Relaxed structures from a DFT study of HCl adsorbed on Ge(100)-(2×1), with one H on each dimer atom

They can include metastable forms and reference structures, such as a clean host or a free molecule. Learned potentials proposed many of the starting structures, and made any amorphous part.

A slab (ClGe56H25), relaxed in r2SCAN+rVV10 with the first 32 atoms held:
82
Lattice="11.3135 0 0 0 11.3135 0 0 0 28" pbc="T T F"
H 3.677 0.849 5.007
H 9.331 0.846 5
H 4.808 1.98 5.007
H 10.467 1.982 5
H 0.846 3.674 5
H 6.505 3.677 5.007
H 1.982 4.811 5
H 7.637 4.808 5.007
H 3.674 6.503 5
H 9.334 6.505 5.007
H 4.811 7.639 5
H 10.465 7.637 5.007
H 0.849 9.334 5.007
H 6.503 9.331 5
H 1.98 10.465 5.007
H 7.639 10.467 5
Ge 2.828 0 5.937
Ge 8.485 0 5.937
Ge 0 2.828 5.937
Ge 5.657 2.828 5.937
Ge 2.828 5.657 5.937
Ge 8.485 5.657 5.937
Ge 0 8.485 5.937
Ge 5.657 8.485 5.937
Ge 1.414 1.414 7.352
Ge 7.071 1.414 7.352
Ge 4.243 4.243 7.352
Ge 9.899 4.243 7.352
Ge 1.414 7.071 7.352
Ge 7.071 7.071 7.352
Ge 4.243 9.899 7.352
Ge 9.899 9.899 7.352
Ge 11.292 0.021 8.758
Ge 8.507 2.806 8.758
Ge 2.806 2.853 8.758
Ge 0.023 5.635 8.758
Ge 5.634 5.679 8.758
Ge 2.85 8.462 8.758
Ge 8.464 8.506 8.758
Ge 5.679 11.292 8.757
Ge 4.242 1.415 10.081
Ge 7.07 4.242 10.083
Ge 9.903 7.073 10.084
Ge 1.413 9.896 10.083
Ge 9.901 1.415 10.252
Ge 1.417 4.247 10.256
Ge 4.238 7.066 10.256
Ge 7.07 9.899 10.251
Ge 2.828 0 11.438
Ge 5.655 2.828 11.446
Ge 8.487 5.656 11.441
Ge 0.006 8.48 11.452
Ge 0.004 2.831 11.711
Ge 2.825 5.659 11.728
Ge 5.651 8.486 11.707
Ge 8.487 11.311 11.708
Ge 1.499 1.333 12.995
Ge 6.989 1.49 12.995
Ge 4.317 4.149 13.011
Ge 9.823 4.33 13
Ge 7.157 6.998 12.993
Ge 1.334 7.157 13.027
Ge 9.983 9.819 12.998
Ge 4.155 9.98 12.994
Ge 6.208 5.113 14.232
Ge 5.13 0.52 14.253
Ge 3.363 2.277 14.267
Ge 7.968 3.345 14.253
Ge 10.775 6.192 14.27
Ge 9.014 7.96 14.26
Ge 2.295 9.034 14.269
Ge 0.528 10.792 14.255
H 5.511 0.138 15.694
H 2.988 2.625 15.714
H 8.331 2.983 15.704
H 5.854 5.492 15.695
H 11.12 5.811 15.719
H 8.626 8.338 15.699
H 2.679 8.697 15.716
H 0.148 11.175 15.695
H 4.082 5.569 16.112
Cl 2.817 5.658 16.362

A slab (ClGe56H25), relaxed in r2SCAN+rVV10 with the first 32 atoms held:
82
Lattice="11.3135 0 0 0 11.3135 0 0 0 28" pbc="T T F"
H 3.677 0.849 5.007
H 9.331 0.846 5
H 4.808 1.98 5.007
H 10.467 1.982 5
H 0.846 3.674 5
H 6.505 3.677 5.007
H 1.982 4.811 5
H 7.637 4.808 5.007
H 3.674 6.503 5
H 9.334 6.505 5.007
H 4.811 7.639 5
H 10.465 7.637 5.007
H 0.849 9.334 5.007
H 6.503 9.331 5
H 1.98 10.465 5.007
H 7.639 10.467 5
Ge 2.828 0 5.937
Ge 8.485 0 5.937
Ge 0 2.828 5.937
Ge 5.657 2.828 5.937
Ge 2.828 5.657 5.937
Ge 8.485 5.657 5.937
Ge 0 8.485 5.937
Ge 5.657 8.485 5.937
Ge 1.414 1.414 7.352
Ge 7.071 1.414 7.352
Ge 4.243 4.243 7.352
Ge 9.899 4.243 7.352
Ge 1.414 7.071 7.352
Ge 7.071 7.071 7.352
Ge 4.243 9.899 7.352
Ge 9.899 9.899 7.352
Ge 11.291 0.023 8.758
Ge 8.508 2.807 8.758
Ge 2.804 2.851 8.758
Ge 0.022 5.634 8.758
Ge 5.636 5.678 8.758
Ge 2.851 8.463 8.758
Ge 8.464 8.506 8.758
Ge 5.678 11.291 8.757
Ge 4.241 1.414 10.08
Ge 7.074 4.244 10.084
Ge 9.897 7.067 10.084
Ge 1.415 9.901 10.083
Ge 9.904 1.418 10.255
Ge 1.409 4.24 10.256
Ge 4.241 7.069 10.252
Ge 7.071 9.9 10.251
Ge 2.828 0.002 11.446
Ge 5.656 2.829 11.438
Ge 0 8.483 11.441
Ge 8.49 5.65 11.452
Ge 8.485 0.006 11.707
Ge 11.311 2.832 11.728
Ge 2.825 5.653 11.71
Ge 5.659 8.483 11.707
Ge 1.508 1.34 13.011
Ge 6.99 1.501 12.994
Ge 4.324 4.157 12.995
Ge 9.813 4.323 13.027
Ge 7.151 6.988 12.997
Ge 1.327 7.147 12.999
Ge 9.972 9.813 12.992
Ge 4.167 9.981 12.995
Ge 0.544 10.761 14.231
Ge 5.137 0.526 14.253
Ge 3.38 2.293 14.267
Ge 7.936 3.362 14.269
Ge 6.178 5.129 14.254
Ge 10.778 6.196 14.27
Ge 9.01 7.956 14.259
Ge 2.312 9.001 14.253
H 5.519 0.145 15.693
H 3.032 2.667 15.714
H 8.271 2.978 15.716
H 5.795 5.51 15.694
H 11.159 5.854 15.719
H 8.632 8.344 15.699
H 2.674 8.639 15.703
H 0.165 11.115 15.694
H 0.087 1.581 16.102
Cl 11.312 2.848 16.338

A slab (ClGe56H25), relaxed in r2SCAN+rVV10 with the first 32 atoms held:
82
Lattice="11.3135 0 0 0 11.3135 0 0 0 28" pbc="T T F"
H 3.677 0.849 5.007
H 9.331 0.846 5
H 4.808 1.98 5.007
H 10.467 1.982 5
H 0.846 3.674 5
H 6.505 3.677 5.007
H 1.982 4.811 5
H 7.637 4.808 5.007
H 3.674 6.503 5
H 9.334 6.505 5.007
H 4.811 7.639 5
H 10.465 7.637 5.007
H 0.849 9.334 5.007
H 6.503 9.331 5
H 1.98 10.465 5.007
H 7.639 10.467 5
Ge 2.828 0 5.937
Ge 8.485 0 5.937
Ge 0 2.828 5.937
Ge 5.657 2.828 5.937
Ge 2.828 5.657 5.937
Ge 8.485 5.657 5.937
Ge 0 8.485 5.937
Ge 5.657 8.485 5.937
Ge 1.414 1.414 7.352
Ge 7.071 1.414 7.352
Ge 4.243 4.243 7.352
Ge 9.899 4.243 7.352
Ge 1.414 7.071 7.352
Ge 7.071 7.071 7.352
Ge 4.243 9.899 7.352
Ge 9.899 9.899 7.352
Ge 11.292 0.021 8.758
Ge 8.506 2.807 8.757
Ge 2.807 2.852 8.758
Ge 0.023 5.635 8.758
Ge 5.632 5.679 8.758
Ge 2.85 8.462 8.758
Ge 8.464 8.507 8.758
Ge 5.679 11.292 8.758
Ge 4.243 1.416 10.083
Ge 7.069 4.243 10.081
Ge 9.902 7.073 10.083
Ge 1.412 9.896 10.084
Ge 9.899 1.415 10.251
Ge 1.419 4.247 10.255
Ge 4.238 7.069 10.256
Ge 7.069 9.897 10.252
Ge 5.657 2.83 11.446
Ge 8.485 5.658 11.438
Ge 2.829 11.312 11.441
Ge 0.005 8.479 11.452
Ge 0 2.834 11.706
Ge 2.825 5.661 11.728
Ge 5.654 8.482 11.711
Ge 8.486 11.311 11.708
Ge 1.487 1.329 12.992
Ge 6.995 1.496 12.996
Ge 4.336 4.169 13.011
Ge 9.818 4.33 12.994
Ge 7.152 6.986 12.995
Ge 1.328 7.152 13.027
Ge 9.98 9.816 12.998
Ge 4.155 9.977 13
Ge 3.371 2.278 14.232
Ge 5.139 0.518 14.254
Ge 7.965 3.354 14.253
Ge 6.208 5.122 14.267
Ge 10.765 6.19 14.268
Ge 9.007 7.958 14.255
Ge 2.292 9.026 14.27
Ge 0.525 10.786 14.259
H 5.502 0.155 15.704
H 2.989 2.634 15.695
H 8.347 2.974 15.693
H 5.861 5.496 15.714
H 11.102 5.805 15.715
H 8.624 8.337 15.695
H 2.674 8.683 15.719
H 0.147 11.174 15.699
H 2.908 4.426 16.126
Cl 2.831 5.696 16.354
